Relaxed point defects in N2MgLi4 (P63mc)

Each is one defect in a periodic cell, named by the atoms that it adds and removes. Nearby atoms may have rearranged, and its site needn't be the most stable one. Unless it was free, the lattice is the bulk crystal's, which may come from another functional.

One interstitial N atom (Li72Mg18N37, charge +1, atomic moments summing to 1.4 μB), loosely relaxed in r2SCAN:
127
Lattice="10.5345 0 0 5.2673 9.1232 0 0 0 12.1052" pbc="T T T"
Mg 3.543 2.049 0.272
Mg 7.029 1.987 0.612
Mg 12.295 5.042 0.639
Mg 5.236 5.09 0.622
Mg 8.791 5.078 0.575
Mg 7.005 8.078 0.645
Mg 10.516 8.115 0.645
Mg 14.059 8.117 0.578
Mg 10.501 2.02 0.657
Li 5.414 3.113 1.931
Li 3.439 0.038 1.954
Li 1.729 2.967 1.961
Li 8.691 3.131 2.013
Li 7.02 5.97 2.014
Li 10.562 6.068 2.015
Li 13.993 6.163 2.011
Li 12.297 9.031 2.011
Li 5.305 9.117 2.025
N 3.643 2.106 2.339
Li 8.758 1.032 2.849
Li 8.769 7.1 2.842
N 6.999 2.031 2.903
N 10.539 2.021 2.914
Li 3.511 4.118 2.896
Li 10.526 4.054 2.939
N 5.253 5.04 2.902
N 12.301 5.028 2.903
N 8.777 5.077 2.917
N 7.039 8.116 2.904
N 10.504 8.128 2.903
N 14.035 8.111 2.928
Li 5.32 0.987 2.963
Li 5.277 7.089 2.962
Li 12.263 7.082 3.096
Li 7.027 4.061 3.156
Li 1.62 0.934 3.27
N 3.4 1.96 3.597
Li 7.073 0.079 4.111
Li 8.883 2.935 4.107
Li 3.578 6.023 4.109
Li 10.392 6.078 4.112
Li 7.088 6.205 4.108
Li 15.569 9.088 4.137
Li 5.222 3.054 4.174
Li 12.216 3.161 4.197
Li 8.838 8.939 4.185
Li 7.024 2.069 5.221
Li 8.731 5.003 5.168
Li 5.319 5.085 5.23
Li 12.265 5.16 5.212
Li 13.961 8.037 5.217
Li 6.958 8.162 5.242
Li 10.564 1.993 5.296
Li 10.612 8.089 5.252
Li 3.458 1.982 5.466
N 5.268 3.039 6.092
N 8.775 3.024 6.06
N 12.271 3.023 6.119
N 7.006 6.076 6.057
N 10.541 6.085 6.062
N 14.034 6.081 6.065
N 8.77 9.108 6.113
N 12.286 9.105 6.069
N 15.798 9.122 6.076
Mg 5.279 1.007 6.744
Mg 8.762 0.983 6.712
Mg 3.498 4.063 6.725
Mg 7.038 4.056 6.748
Mg 10.513 4.071 6.726
Mg 5.242 7.102 6.721
Mg 8.767 7.062 6.701
Mg 1.746 0.991 6.809
Mg 12.297 7.089 6.768
Li 0.049 0.044 8.121
Li 6.93 0.038 8.125
Li 8.795 2.927 8.099
Li 5.329 3.096 8.092
Li 12.203 3.108 8.111
Li 3.527 5.965 8.121
Li 6.934 6.126 8.1
Li 10.586 6.136 8.113
Li 8.828 8.989 8.107
Li 14.051 8.101 8.691
Li 3.511 2.015 8.764
Li 8.775 5.056 8.764
N 1.767 1.017 8.996
N 5.244 1.015 8.97
N 8.78 0.965 8.967
N 3.51 4.022 8.965
N 7.045 4.064 8.968
N 10.502 4.067 8.98
N 5.233 7.109 8.967
N 8.78 7.051 8.977
N 12.326 7.113 8.974
Li 7.02 8.097 9.15
Li 7.031 2.012 9.156
Li 10.53 2.019 9.177
Li 5.27 5.07 9.181
Li 12.288 5.075 9.173
Li 10.55 8.091 9.208
Li 3.471 0.229 10.127
Li 1.942 2.906 10.132
Li 5.112 2.927 10.114
Li 8.759 3.302 10.149
Li 7.246 5.947 10.149
Li 14.026 6.426 10.145
Li 15.573 8.971 10.146
Li 10.316 5.93 10.165
Li 12.588 8.943 10.15
Li 5.44 0.886 11.096
Li 3.521 4.262 11.084
Li 1.59 0.92 11.184
Li 8.802 1.148 11.176
Li 6.926 4 11.226
Li 10.631 3.966 11.199
Li 5.386 7.023 11.185
Li 12.172 7.022 11.245
Li 8.776 7.218 11.182
N 5.309 3.066 12.027
N 8.77 3.036 12.091
N 12.266 3.027 12.058
N 7.015 6.073 12.089
N 10.541 6.084 12.101
N 14.032 6.09 12.077
N 8.761 9.105 12.053
N 12.291 9.1 12.081
N 15.795 9.119 12.091

One interstitial N atom (Li72Mg18N37, charge +3), relaxed in r2SCAN:
127
Lattice="10.5345 0 0 5.2673 9.1232 0 0 0 12.1052" pbc="T T T"
N 7.009 0.007 0.006
N 10.555 6.077 -0.001
Mg 3.516 2.072 0.277
Mg 8.752 5.079 0.539
Mg 7.056 2.059 0.591
Mg 5.283 5.076 0.58
Mg 12.345 5.095 0.605
Mg 7.037 8.136 0.607
Mg 10.523 8.087 0.631
Mg 14.003 8.142 0.615
Mg 10.549 1.972 0.653
Li 5.339 3.056 1.929
Li 6.863 0.132 2.024
Li 8.931 3.138 1.992
Li 12.145 3.159 1.974
Li 10.486 5.894 1.994
Li 6.994 6.14 1.978
Li 3.662 6.157 2.005
Li 5.239 8.987 2.019
Li 8.822 9.088 2.008
N 3.537 2.347 2.549
Li 12.258 7.114 2.642
Li 7.098 4.084 2.731
Li 8.704 1.06 2.803
N 10.527 2.036 2.929
N 6.96 2.086 2.88
N 5.333 5.048 2.859
N 8.786 5.056 2.871
N 12.276 5.081 2.918
Li 8.806 7.031 2.89
N 7.066 8.064 2.879
N 10.517 8.132 2.917
N 14.029 8.107 2.921
Li 3.534 4.319 3.116
Li 1.486 0.829 3.197
Li 10.498 4.084 3.213
Li 5.273 7.09 3.2
Li 5.383 0.974 3.391
N 3.353 1.516 3.422
Li 8.64 2.992 4.093
Li 12.204 2.98 4.145
Li 5.644 3.299 4.13
Li 7.141 5.936 4.084
Li 10.651 6.276 4.102
Li 13.732 6.349 4.149
Li 12.465 8.839 4.135
Li 10.122 0.087 4.174
Li 8.732 8.832 4.202
Li 8.887 5.056 5.143
Li 7.03 1.883 5.226
Li 12.245 5.029 5.235
Li 5.18 5.224 5.175
Li 6.854 8.044 5.166
Li 10.478 2.048 5.261
Li 10.565 8.138 5.345
Li 3.552 1.947 5.432
Li 14.06 8.084 5.51
N 5.258 2.993 6.009
N 8.781 3.022 6.047
N 6.985 6.077 6.024
N 1.761 3.007 6.051
N 10.533 6.066 6.056
N 14.036 6.085 6.081
N 8.801 9.099 6.109
N 12.303 9.083 6.099
N 15.767 9.098 6.091
Mg 7.03 4.053 6.622
Mg 1.744 0.955 6.72
Mg 3.52 4.048 6.688
Mg 10.513 4.052 6.747
Mg 8.74 7.054 6.687
Mg 5.293 0.997 6.785
Mg 8.768 1.031 6.786
Mg 12.269 7.039 6.779
Mg 5.287 7.069 6.802
Li 0.054 0.044 8.115
Li 12.266 3.037 8.069
Li 5.33 3.109 8.056
Li 8.737 3.053 8.085
Li 3.524 5.966 8.113
Li 7.016 6.011 8.082
Li 10.499 6.1 8.099
Li 8.809 9.014 8.101
Li 12.217 9.108 8.125
Li 3.516 2.005 8.832
Li 14.045 8.104 8.762
N 3.516 4.012 8.929
N 7.024 4.048 8.932
N 1.767 1.015 8.962
N 5.254 1.006 8.979
N 8.779 0.991 8.995
N 10.524 4.054 8.972
Li 8.767 5.062 9.043
N 5.249 7.096 8.992
N 8.766 7.066 8.972
N 12.306 7.094 8.996
Li 7.02 2.009 9.102
Li 10.537 2.02 9.096
Li 5.258 5.06 9.149
Li 12.303 5.062 9.09
Li 7.02 8.11 9.078
Li 10.539 8.094 9.169
Li 3.5 0.165 10.146
Li 5.144 2.911 10.098
Li 1.869 2.98 10.126
Li 8.813 3.059 10.148
Li 7.042 6.127 10.138
Li 15.605 8.979 10.146
Li 10.519 5.987 10.162
Li 14.048 6.386 10.153
Li 12.505 9.033 10.162
Li 1.596 0.939 11.115
Li 6.974 4.035 11.101
Li 3.546 4.248 11.067
Li 5.41 0.92 11.169
Li 8.817 1.069 11.233
Li 10.582 3.994 11.249
Li 8.787 7.143 11.151
Li 12.226 7.077 11.222
Li 5.306 7.088 11.29
N 5.295 3.068 12.035
N 3.523 0.02 12.103
N 8.814 3.03 12.091
N 12.276 3.053 12.089
N 7.021 6.11 12.073
N 14.063 6.114 12.093
N 15.788 9.106 12.101

One interstitial N atom (Li72Mg18N37, charge -1), loosely relaxed in r2SCAN:
127
Lattice="10.5345 0 0 5.2673 9.1232 0 0 0 12.1052" pbc="T T T"
Mg 7.024 8.121 0.339
Mg 3.507 2.032 0.638
Mg 7.023 2.039 0.592
Mg 10.534 2.031 0.645
Mg 5.264 5.082 0.644
Mg 8.773 5.086 0.631
Mg 12.289 5.078 0.605
Mg 10.526 8.118 0.638
Mg 14.049 8.118 0.634
Li 7.019 6.155 1.901
Li 5.329 9.095 1.897
Li 8.724 9.107 1.903
Li 7.012 0.028 2.005
Li 5.286 3.037 2.008
Li 12.286 3.04 2.011
Li 8.757 3.053 2.007
Li 10.524 6.096 2.007
Li 14.049 6.106 2.008
N 7.021 8.12 2.245
N 3.494 2.044 2.882
N 7.025 2.036 2.915
N 10.545 2.041 2.886
N 5.257 5.09 2.884
N 8.779 5.097 2.881
N 12.286 5.083 2.851
Li 8.654 7.176 2.938
N 10.517 8.112 2.884
N 14.051 8.109 2.883
Li 1.755 0.891 2.955
Li 5.204 0.996 2.988
Li 8.835 0.99 2.957
Li 3.487 4.08 2.968
Li 7.022 4.135 2.991
Li 10.543 4.084 2.982
Li 12.281 7.093 2.985
Li 5.379 7.176 2.954
N 7.018 8.121 3.701
Li 7.036 0.018 4.078
Li 1.745 2.895 4.069
Li 8.796 3.014 4.077
Li 5.247 3.071 4.077
Li 3.647 6.162 4.068
Li 10.379 6.186 4.069
Li 7.026 6.198 4.223
Li 5.349 9.087 4.219
Li 8.697 9.056 4.223
Li 12.276 5.086 5.002
Li 7.011 2.049 5.128
Li 3.523 2.014 5.194
Li 10.521 2.015 5.231
Li 5.292 5.077 5.215
Li 8.748 5.051 5.189
Li 14.05 8.143 5.205
Li 10.541 8.154 5.216
Li 7.015 8.125 5.456
N 7.019 0.001 6.043
N 8.781 3.046 6.043
N 12.286 3.037 6.033
N 5.266 3.051 6.041
N 3.52 6.094 6.03
N 10.526 6.094 6.027
N 3.546 0.023 6.154
N 10.505 0.026 6.156
N 7.02 6.049 6.154
Mg 1.764 1.03 6.744
Mg 5.291 1.043 6.724
Mg 8.748 1.03 6.722
Mg 7.026 4.032 6.724
Mg 3.479 4.076 6.653
Mg 10.56 4.085 6.659
Mg 5.257 7.1 6.74
Mg 8.785 7.091 6.727
Mg 12.293 7.065 6.658
Li 3.638 0.042 8.1
Li 10.428 0.075 8.102
Li 1.739 2.951 8.092
Li 5.155 3.127 8.083
Li 8.898 3.108 8.086
Li 7.02 5.96 8.1
Li 3.597 6.132 8.091
Li 10.459 6.148 8.094
Li 12.275 8.992 8.086
Li 12.297 5.067 8.647
Li 7.022 2.032 8.695
Li 7.027 8.113 8.698
N 3.472 4.085 8.938
N 10.582 4.085 8.936
N 12.29 7.043 8.935
N 1.753 0.998 8.964
N 5.311 1.042 8.965
N 8.733 1.048 8.965
N 7.023 4.011 8.962
N 5.285 7.113 8.963
N 8.764 7.113 8.96
Li 3.51 2.037 9.164
Li 10.535 2.04 9.196
Li 5.261 5.069 9.192
Li 8.796 5.067 9.179
Li 10.55 8.102 9.21
Li 14.036 8.108 9.18
Li 7.03 0.33 10.139
Li 5.517 2.89 10.136
Li 8.505 2.899 10.14
Li 12.3 3.378 10.13
Li 10.836 5.907 10.132
Li 13.756 5.925 10.128
Li 7.032 6.34 10.099
Li 5.481 8.994 10.101
Li 8.56 9.018 10.1
Li 1.748 1.208 11.124
Li 5.11 6.998 11.124
Li 8.949 7.009 11.11
Li 5.159 0.953 11.188
Li 8.897 0.959 11.179
Li 3.634 3.994 11.211
Li 10.42 3.98 11.216
Li 7.012 4.191 11.183
Li 12.292 7.243 11.217
N 3.554 0.033 11.975
N 10.491 0.036 11.977
N 7.017 6.044 11.976
N 7.02 0.014 12.071
N 5.267 3.051 12.072
N 8.776 3.051 12.073
N 12.288 3.053 12.059
N 10.535 6.091 12.057
N 14.042 6.088 12.058

One interstitial N atom (Li72Mg18N37, charge -3), relaxed in r2SCAN:
127
Lattice="10.5345 0 0 5.2673 9.1232 0 0 0 12.1052" pbc="T T T"
Mg 3.554 2.047 0.565
Mg 7.052 2.061 0.622
Mg 10.537 2.051 0.643
Mg 12.339 5.035 0.635
Mg 8.808 5.092 0.573
Mg 7.073 8.088 0.623
Mg 10.525 8.137 0.614
Mg 14.074 8.139 0.589
Mg 5.301 5.064 0.67
Li 6.979 0.005 1.967
Li 5.299 3.004 1.996
Li 8.778 3.139 2.032
Li 3.554 6.13 1.991
Li 7.071 6.062 2.014
Li 10.622 6.114 1.952
Li 5.334 9.093 2.036
Li 3.507 0.07 2.09
Li 1.796 2.946 2.096
Li 8.785 1.031 2.728
N 3.629 2.088 2.687
N 10.445 2.124 2.697
N 7.128 7.962 2.662
N 8.839 5.108 2.85
N 12.32 5.16 2.807
Li 8.874 7.124 2.807
N 10.631 8.081 2.78
N 14.067 8.141 2.842
N 7.036 2.018 2.869
Li 3.444 4.045 2.931
Li 10.593 4.111 2.857
N 5.252 5.075 2.901
Li 12.35 7.139 2.909
Li 5.24 0.963 3.043
Li 5.307 7.155 3.015
Li 1.682 0.936 3.053
Li 7.072 4.085 3.102
Li 7.147 0.03 4.049
Li 10.612 6.164 4.029
Li 5.166 3.092 4.058
Li 3.482 6.008 4.06
Li 7.127 6.397 4.136
Li 9.125 2.767 4.16
Li 10.392 0.295 4.318
Li 11.713 2.625 4.407
Li 8.073 8.773 4.413
Li 3.244 1.799 4.605
N 1.513 0.885 4.873
Li 7.054 2.129 5.039
Li 8.874 5.003 4.982
Li 5.348 5.134 5.108
Li 10.475 8.229 5.105
Li 12.275 4.938 5.158
Li 14.04 8.036 5.225
Li 6.495 8.356 5.731
Li 10.639 1.67 5.97
N 5.37 3.118 6.012
N 13.981 5.986 6.002
N 10.498 6.057 5.977
N 12.185 9.108 5.977
N 8.799 2.997 6.09
N 6.953 6.142 6.09
N 9.029 9.008 6.221
N 12.26 3.258 6.281
N 15.295 8.858 6.409
Mg 12.247 7.067 6.544
Mg 5.29 1.122 6.57
Mg 3.564 3.99 6.582
Mg 8.781 7.041 6.633
Mg 2.233 1.21 6.694
Mg 7.098 4.103 6.69
Mg 8.517 0.957 6.802
Mg 10.502 4.132 6.752
Mg 5.075 6.931 6.879
Li 0.158 0.197 8.09
Li 8.855 2.933 8.108
Li 5.385 3.147 8.063
Li 13.697 5.802 8.059
Li 6.975 6.168 8.097
Li 10.618 6.223 8.118
Li 9.109 8.904 8.122
Li 11.878 8.938 8.051
Li 12.242 3.231 8.168
Li 14.133 8.178 8.467
Li 3.594 2.036 8.768
Li 8.735 5.05 8.787
N 7.024 4.065 8.927
N 12.335 7.118 8.91
N 5.28 1.023 9.011
N 1.855 1.092 8.997
N 3.536 4.022 9.013
N 10.458 4.107 9.019
N 8.805 7.028 9.005
N 8.815 1.069 9.067
Li 7.035 1.982 9.104
Li 5.236 5.09 9.143
N 5.323 7.087 9.075
Li 7.094 8.178 9.076
Li 10.607 2.07 9.243
Li 12.216 5.084 9.413
Li 10.57 8.03 9.534
Li 3.488 0.338 10.121
Li 5.164 2.954 10.123
Li 8.745 3.21 10.124
Li 7.123 6.048 10.113
Li 14.124 6.477 10.066
Li 15.562 8.93 10.134
Li 12.659 9.03 10.071
Li 2.128 2.849 10.172
Li 10.16 5.836 10.163
Li 3.606 4.235 11.145
Li 1.645 0.937 11.219
Li 5.424 0.976 11.155
Li 8.821 1.153 11.197
Li 10.643 3.945 11.186
Li 6.967 4.057 11.193
Li 5.385 7.02 11.24
Li 12.236 7.034 11.231
Li 8.748 7.225 11.155
N 3.539 0.008 12.013
N 7.045 0.011 12.038
N 1.771 3.043 12.049
N 5.32 3.074 12.045
N 3.542 6.104 12.049
N 7.041 6.057 12.044
N 10.572 6.095 12.031
N 0.018 0.005 12.064
N 8.786 3.072 12.053

One interstitial N atom (Li72Mg18N37, charge +2, atomic moments summing to 0.7 μB), loosely relaxed in r2SCAN:
127
Lattice="10.5345 0 0 5.2673 9.1232 0 0 0 12.1052" pbc="T T T"
N 6.999 0.015 0.007
Mg 3.515 2.085 0.322
Mg 7.063 2.07 0.602
Mg 5.288 5.063 0.592
Mg 8.746 5.082 0.551
Mg 12.341 5.093 0.62
Mg 7.05 8.133 0.627
Mg 13.994 8.142 0.623
Mg 10.559 1.972 0.663
Mg 10.512 8.078 0.657
Li 5.319 3.039 1.931
Li 3.551 0.014 2.035
Li 6.862 0.129 2.026
Li 8.931 3.139 1.998
Li 12.203 3.136 1.981
Li 10.492 5.904 2.005
Li 6.985 6.139 1.988
Li 3.655 6.151 2.01
Li 5.247 8.982 2.022
N 3.55 2.35 2.509
Li 12.252 7.113 2.65
Li 8.709 1.059 2.799
Li 7.084 4.077 2.752
N 10.532 2.026 2.929
N 6.964 2.074 2.892
N 5.331 5.054 2.864
N 8.788 5.05 2.875
N 12.284 5.093 2.921
Li 8.801 7.043 2.888
N 7.045 8.047 2.881
N 10.526 8.123 2.913
N 14.037 8.108 2.924
Li 3.53 4.283 3.075
Li 1.528 0.83 3.158
Li 10.524 4.072 3.204
Li 5.275 7.076 3.186
Li 5.339 0.968 3.345
N 3.348 1.557 3.461
Li 1.732 2.936 4.149
Li 8.64 2.986 4.087
Li 5.584 3.267 4.113
Li 7.137 5.945 4.075
Li 10.666 6.28 4.088
Li 13.733 6.325 4.136
Li 12.457 8.854 4.121
Li 10.153 0.092 4.159
Li 8.729 8.859 4.196
Li 8.894 5.055 5.128
Li 6.859 8.044 5.15
Li 7.014 1.889 5.204
Li 10.489 2.061 5.243
Li 12.241 5.012 5.213
Li 5.18 5.214 5.154
Li 10.559 8.144 5.321
Li 3.552 1.945 5.403
Li 14.063 8.085 5.484
N 5.257 3 6.02
N 8.783 3.026 6.044
N 6.986 6.078 6.024
N 1.752 3.016 6.068
N 10.53 6.067 6.053
N 14.039 6.09 6.078
N 8.802 9.094 6.119
N 12.302 9.084 6.095
N 15.767 9.099 6.089
Mg 7.027 4.052 6.614
Mg 1.748 0.965 6.713
Mg 3.513 4.048 6.683
Mg 10.518 4.053 6.746
Mg 8.739 7.06 6.681
Mg 5.287 1 6.778
Mg 8.767 1.037 6.769
Mg 12.265 7.038 6.765
Mg 5.288 7.07 6.79
Li 0.056 0.043 8.11
Li 12.257 3.049 8.072
Li 5.331 3.119 8.056
Li 8.731 3.056 8.082
Li 3.522 5.965 8.11
Li 7.02 6.012 8.079
Li 10.498 6.101 8.098
Li 8.801 9.01 8.102
Li 12.216 9.107 8.12
Li 3.511 2.011 8.834
Li 14.044 8.104 8.761
N 3.514 4.018 8.933
N 7.024 4.051 8.929
N 1.763 1.012 8.967
N 5.254 1.005 8.978
N 8.778 0.99 8.994
N 10.519 4.057 8.973
Li 8.763 5.058 9.032
N 5.247 7.097 8.989
N 8.766 7.062 8.975
N 12.305 7.097 8.995
Li 7.02 2.014 9.106
Li 10.535 2.023 9.099
Li 12.297 5.063 9.099
Li 7.021 8.106 9.084
Li 5.26 5.06 9.157
Li 10.535 8.091 9.176
Li 5.147 2.908 10.104
Li 1.862 2.982 10.134
Li 7.052 6.121 10.144
Li 3.502 0.172 10.158
Li 8.824 3.077 10.155
Li 10.496 5.972 10.167
Li 14.047 6.382 10.159
Li 12.5 9.037 10.17
Li 15.613 8.979 10.151
Li 1.611 0.947 11.137
Li 6.965 4.03 11.112
Li 3.543 4.23 11.087
Li 5.394 0.931 11.194
Li 8.818 1.077 11.248
Li 12.212 7.073 11.238
Li 8.788 7.155 11.166
Li 10.591 3.989 11.26
Li 5.312 7.085 11.303
N 5.304 3.066 12.025
N 3.523 0.023 12.104
N 8.823 3.033 12.095
N 12.267 3.058 12.076
N 3.532 6.113 12.094
N 7.016 6.112 12.074
N 10.546 6.072 12.102
N 5.255 9.101 12.102

One interstitial N atom (Li72Mg18N37, charge -2, atomic moments summing to 0.7 μB), loosely relaxed in r2SCAN:
127
Lattice="10.5345 0 0 5.2673 9.1232 0 0 0 12.1052" pbc="T T T"
Mg 7.031 2.05 0.624
Mg 3.545 2.06 0.568
Mg 10.519 2.057 0.644
Mg 8.789 5.108 0.588
Mg 12.315 5.056 0.632
Mg 10.52 8.141 0.614
Mg 14.058 8.138 0.593
Mg 5.283 5.081 0.677
Mg 7.051 8.12 0.678
Li 0.027 0.008 2.043
Li 5.29 3.015 1.985
Li 8.729 3.121 2.017
Li 7.042 6.083 2.045
Li 10.579 6.159 1.965
Li 14.055 6.154 1.998
Li 12.233 9.099 1.977
Li 3.553 0.094 2.063
Li 1.8 3.021 2.059
Li 8.744 1.017 2.745
N 3.625 2.102 2.699
N 10.409 2.115 2.707
Li 10.522 4.123 2.776
N 12.284 5.125 2.831
N 7.06 8.068 2.804
N 10.595 8.103 2.806
N 14.028 8.134 2.845
N 7.025 2.038 2.891
Li 3.471 4.067 2.899
N 5.25 5.098 2.908
N 8.805 5.139 2.867
Li 8.838 7.172 2.895
Li 1.776 1.05 2.984
Li 12.313 7.12 2.967
Li 5.267 7.173 3.034
Li 5.244 0.99 3.052
Li 7.054 4.107 3.094
Li 5.227 3.072 4.043
Li 10.567 6.075 4.042
Li 7.102 0.018 4.06
Li 9.034 2.768 4.131
Li 3.516 5.998 4.074
Li 7.118 6.365 4.149
Li 10.491 0.381 4.241
Li 11.588 2.74 4.263
Li 8.373 9.067 4.392
Li 3.178 2.177 4.681
N 1.621 1.074 4.836
Li 8.823 4.968 5.013
Li 7.051 2.098 5.076
Li 12.306 4.935 5.125
Li 5.338 5.089 5.137
Li 10.504 8.125 5.177
Li 14.085 8.073 5.154
Li 6.654 8.327 5.491
Li 10.645 1.726 5.923
N 5.331 3.066 6.008
N 3.479 5.982 6.019
N 10.526 6.026 5.992
N 12.215 9.086 5.994
N 8.808 2.977 6.08
N 6.979 6.076 6.084
N 12.282 3.151 6.195
N 8.998 8.938 6.246
N 15.439 8.904 6.287
Mg 5.269 1.064 6.554
Mg 12.29 7.042 6.567
Mg 3.558 3.997 6.663
Mg 7.074 4.057 6.704
Mg 10.519 4.107 6.744
Mg 8.778 6.989 6.652
Mg 8.58 0.914 6.786
Mg 2.193 1.074 6.766
Mg 5.14 6.976 6.816
Li 0.137 0.143 8.069
Li 8.867 2.9 8.097
Li 5.386 3.081 8.066
Li 12.231 3.142 8.143
Li 13.831 5.865 8.094
Li 6.957 6.122 8.107
Li 10.632 6.215 8.119
Li 9.153 8.836 8.142
Li 11.903 8.94 8.053
Li 14.108 8.144 8.538
Li 3.594 1.999 8.791
Li 8.747 5.027 8.77
N 7.026 4.038 8.938
N 12.35 7.104 8.923
N 5.281 0.994 9.024
N 8.819 1.027 9.038
N 1.838 1.068 8.986
N 3.53 3.996 8.968
N 10.48 4.074 8.989
N 8.805 6.997 9.027
N 5.297 7.075 9.04
Li 7.043 1.959 9.096
Li 5.244 5.065 9.133
Li 7.09 8.145 9.068
Li 10.591 2.037 9.238
Li 12.244 5.062 9.32
Li 10.588 8.008 9.551
Li 3.475 0.304 10.135
Li 5.173 2.955 10.122
Li 8.729 3.219 10.121
Li 7.152 6.023 10.137
Li 14.119 6.473 10.109
Li 15.573 8.938 10.128
Li 12.637 9.029 10.081
Li 2.095 2.855 10.162
Li 10.164 5.827 10.165
Li 5.415 0.979 11.149
Li 1.641 0.934 11.228
Li 8.812 1.147 11.2
Li 10.64 3.946 11.18
Li 6.956 4.04 11.217
Li 3.587 4.228 11.157
Li 5.398 7.042 11.25
Li 12.224 7.022 11.215
Li 8.729 7.223 11.191
N 3.517 0.01 12.044
N 7.031 0.016 12.04
N 5.309 3.083 12.043
N 12.291 3.053 12.05
N 10.556 6.104 12.04
N 0.009 0.01 12.072
N 8.767 3.079 12.052
N 3.525 6.105 12.059
N 7.028 6.094 12.085

One interstitial Li atom (Li73Mg18N36, charge +1), relaxed in r2SCAN:
127
Lattice="10.5345 0 0 5.2673 9.1232 0 0 0 12.1052" pbc="T T T"
N 3.513 0.022 0.018
N 7.009 6.093 0.017
N 5.264 9.114 0.023
Mg 7.049 2.042 0.624
Mg 10.489 2.023 0.622
Mg 8.762 5.07 0.64
Mg 12.325 5.105 0.572
Mg 7.06 8.122 0.625
Mg 10.53 8.076 0.613
Mg 3.48 2.073 0.656
Mg 5.24 5.018 0.663
Mg 13.972 8.139 0.665
Li 8.809 3.14 2.03
Li 12.14 3.191 2.007
Li 6.87 6.046 2.032
Li 10.647 5.996 2.009
Li 14.098 6.188 2.036
Li 5.238 8.923 2.023
Li 3.638 0.101 2.102
Li 6.807 0.059 2.059
Li 5.305 2.845 2.052
Li 1.647 1.081 2.44
Li 8.762 7.029 2.451
Li 8.784 1.024 2.686
Li 3.504 4.076 2.749
N 7.021 1.995 2.935
N 3.454 2.069 2.894
N 10.499 2.054 2.882
N 5.244 5.076 2.931
N 8.759 5.089 2.889
N 12.293 5.075 2.907
N 10.491 8.047 2.892
N 14.066 8.14 2.911
Li 7.004 4.038 3.023
Li 12.299 7.133 3.036
N 7.078 8.163 2.961
Li 10.491 4.067 3.148
Li 5.274 7.102 3.221
Li 5.185 0.977 3.376
Li 10.404 6.181 4.041
Li 7.362 0.139 4.096
Li 10.465 0.214 4.07
Li 8.736 2.819 4.09
Li 1.934 3.094 4.051
Li 5.11 3.248 4.098
Li 3.467 5.901 4.1
Li 7.251 6.109 4.078
Li 2.56 0.752 4.198
Li 8.895 8.159 4.153
Li 12.196 5.1 5.124
Li 6.913 2.094 5.165
Li 10.608 2.143 5.187
Li 8.817 4.971 5.177
Li 5.347 5.188 5.18
Li 14.13 8.027 5.18
Li 6.852 8.062 5.246
Li 10.773 8.168 5.151
Li 3.612 2.112 5.385
N 3.491 0.026 5.937
N 0.017 0.002 6.049
N 7.044 0.013 6.032
N 1.789 3.04 6.029
N 8.801 3.061 6.037
N 7.03 6.109 6.045
N 10.559 6.103 6.011
N 5.273 3.052 6.054
N 3.539 6.11 6.054
Mg 5.301 0.996 6.718
Mg 8.791 1.038 6.652
Mg 3.518 4.129 6.698
Mg 7.033 4.068 6.714
Mg 10.564 4.076 6.723
Mg 8.805 7.106 6.671
Mg 12.321 7.093 6.706
Mg 1.732 1.023 6.752
Mg 5.268 7.097 6.788
Li 3.526 0.018 8.067
Li 10.471 0.028 8.097
Li 5.212 3.045 8.063
Li 1.802 3.055 8.076
Li 8.831 3.077 8.068
Li 7.106 6.072 8.084
Li 10.528 6.102 8.066
Li 14.032 6.123 8.111
Li 12.364 9.085 8.069
N 5.275 1.022 8.935
Li 7.038 2.039 8.886
N 10.56 4.07 8.949
N 8.797 7.121 8.936
N 12.296 7.102 8.948
N 1.766 1.016 8.964
N 8.777 1.03 8.96
N 3.517 4.072 8.957
N 7.035 4.058 8.963
Li 5.284 5.052 8.995
Li 12.31 5.082 9.036
N 5.274 7.103 8.995
Li 7.04 8.116 8.986
Li 10.554 8.118 9.019
Li 3.52 2.035 9.087
Li 10.541 2.03 9.059
Li 8.793 5.074 9.11
Li 14.039 8.125 9.135
Li 6.929 0.146 10.139
Li 5.385 2.987 10.142
Li 8.704 2.987 10.139
Li 12.244 3.079 10.147
Li 10.594 6.089 10.133
Li 3.597 6.059 10.163
Li 6.898 6.139 10.166
Li 5.353 9.062 10.173
Li 8.79 9.109 10.155
Li 3.555 4.011 11.15
Li 12.325 7.157 11.142
Li 1.776 1.047 11.228
Li 8.791 0.971 11.177
Li 7.036 4.096 11.23
Li 10.494 4.061 11.226
Li 8.782 7.051 11.172
Li 5.224 1.027 11.331
Li 5.229 7.103 11.368
N 6.995 0.018 12.09
N 5.26 3.025 12.102
N 12.266 3.047 12.095
N 8.768 3.053 12.085
N 3.527 6.108 12.1
N 10.521 6.076 12.076
